Relaxed point defects in GeIn2S2 (P-3m1)

Each is one defect in a periodic cell, named by the atoms that it adds and removes. Nearby atoms may have rearranged, and its site needn't be the most stable one. Unless it was free, the lattice is the bulk crystal's, which may come from another functional.

Ge in place of one In atom (Ge33In63S64, charge +1), relaxed in r2SCAN+rVV10:
160
Lattice="15.6559 0 0 7.8279 13.5584 0 0 0 19.4273" pbc="T T T"
Ge 15.652 2.248 0.427
Ge 3.923 2.257 0.421
Ge 7.822 2.26 0.449
Ge 11.719 2.258 0.424
Ge 5.867 5.643 0.44
Ge 9.769 5.642 0.44
Ge 13.676 5.652 0.421
Ge 17.617 5.65 0.426
Ge 7.82 9.022 0.442
Ge 11.725 9.025 0.45
Ge 15.646 9.028 0.447
Ge 9.783 12.401 0.424
Ge 13.692 12.419 0.443
Ge 17.61 12.417 0.445
Ge 21.522 12.397 0.429
Ge 19.567 9.021 0.452
Ge 15.649 2.244 2.942
In 3.927 2.208 3.027
In 11.722 2.203 3.031
In 13.712 5.666 3.028
In 17.582 5.663 3.031
In 9.819 12.416 3.031
In 21.483 12.415 3.035
In 7.824 2.248 3.077
In 5.862 5.633 3.06
In 9.78 5.632 3.06
In 7.821 9.023 3.062
In 11.734 9.026 3.077
In 15.648 9.036 3.068
In 19.564 9.019 3.079
In 13.707 12.408 3.064
In 17.595 12.405 3.066
S 15.653 0.199 4.014
S 13.88 3.264 4.013
S 17.419 3.264 4.013
S 5.833 3.373 4.199
S 9.814 3.373 4.198
S 3.89 6.733 4.201
S 11.751 6.739 4.198
S 7.822 6.762 4.195
S 15.648 6.762 4.199
S 5.879 10.179 4.201
S 9.762 10.18 4.2
S 13.692 10.156 4.204
S 17.607 10.152 4.204
S 11.738 13.543 4.198
S 15.651 13.545 4.203
S 19.563 13.54 4.203
S 3.902 2.268 7.157
S 7.828 2.261 7.167
S 11.753 2.267 7.157
S 15.656 2.259 7.183
S 5.871 5.65 7.168
S 9.784 5.649 7.169
S 13.697 5.635 7.16
S 17.612 5.635 7.159
S 7.829 9.037 7.169
S 11.74 9.037 7.168
S 15.655 9.038 7.171
S 19.571 9.037 7.168
S 9.773 12.434 7.159
S 13.698 12.429 7.171
S 17.614 12.429 7.171
S 21.539 12.433 7.158
In 0.001 0.002 8.331
In 3.908 0.005 8.305
In 7.828 0.002 8.317
In 11.749 0.004 8.305
In 5.867 3.389 8.311
In 9.79 3.389 8.312
In 13.701 3.388 8.331
In 17.61 3.388 8.331
In 3.911 6.775 8.312
In 7.828 6.779 8.317
In 11.744 6.776 8.313
In 15.655 6.773 8.307
In 5.873 10.172 8.312
In 9.784 10.173 8.312
In 13.697 10.168 8.316
In 17.614 10.168 8.316
In 3.912 0.001 11.104
In 11.747 0.001 11.104
In 1.958 3.389 11.122
In 5.869 3.386 11.108
In 9.79 3.385 11.108
In 13.699 3.388 11.122
In 7.829 6.778 11.111
In 11.746 6.777 11.109
In 15.657 6.774 11.105
In 19.566 6.777 11.108
In 9.787 10.172 11.109
In 13.7 10.168 11.111
In 17.613 10.168 11.112
In 21.527 10.171 11.109
In 7.829 13.556 11.122
In 15.657 13.557 11.112
S 7.829 4.514 12.25
S 1.96 1.128 12.263
S 5.868 1.127 12.255
S 9.791 1.126 12.255
S 13.699 1.128 12.263
S 3.917 4.52 12.26
S 11.741 4.519 12.261
S 15.656 4.52 12.263
S 5.869 7.91 12.25
S 9.789 7.91 12.251
S 13.704 7.906 12.255
S 17.61 7.906 12.255
S 7.829 11.296 12.261
S 11.744 11.303 12.254
S 15.657 11.298 12.258
S 19.571 11.303 12.255
S 5.866 3.388 15.244
S 9.778 3.386 15.245
S 7.823 6.778 15.242
S 11.738 6.778 15.244
S 19.566 6.78 15.247
S 9.783 10.166 15.243
S 13.7 10.17 15.24
S 17.605 10.169 15.243
S 21.523 10.168 15.246
S 15.651 13.552 15.243
S 3.902 0.004 15.277
S 11.748 0.002 15.281
S 15.65 0.002 15.264
S 13.696 3.382 15.266
S 17.604 3.387 15.263
S 15.652 6.766 15.279
In 1.943 1.134 16.388
In 5.877 1.133 16.375
In 9.771 1.131 16.376
In 13.705 1.132 16.398
In 3.916 4.523 16.372
In 7.822 4.52 16.371
In 11.729 4.521 16.371
In 15.65 4.505 16.392
In 5.87 7.908 16.373
In 9.779 7.906 16.371
In 13.687 7.915 16.373
In 17.616 7.914 16.377
In 7.826 11.289 16.372
In 11.741 11.287 16.372
In 15.653 11.297 16.379
In 19.564 11.285 16.378
Ge 1.967 1.109 19.02
Ge 5.879 1.117 18.996
Ge 9.768 1.115 18.997
Ge 13.679 1.108 19.03
Ge 3.915 4.516 18.992
Ge 7.819 4.511 18.992
Ge 11.724 4.516 18.992
Ge 15.648 4.526 19.025
Ge 5.865 7.899 18.994
Ge 9.776 7.897 18.992
Ge 13.687 7.914 18.994
Ge 17.606 7.911 18.998
Ge 7.826 11.277 18.992
Ge 11.746 11.278 18.994
Ge 15.652 11.288 19.005
Ge 19.558 11.276 19
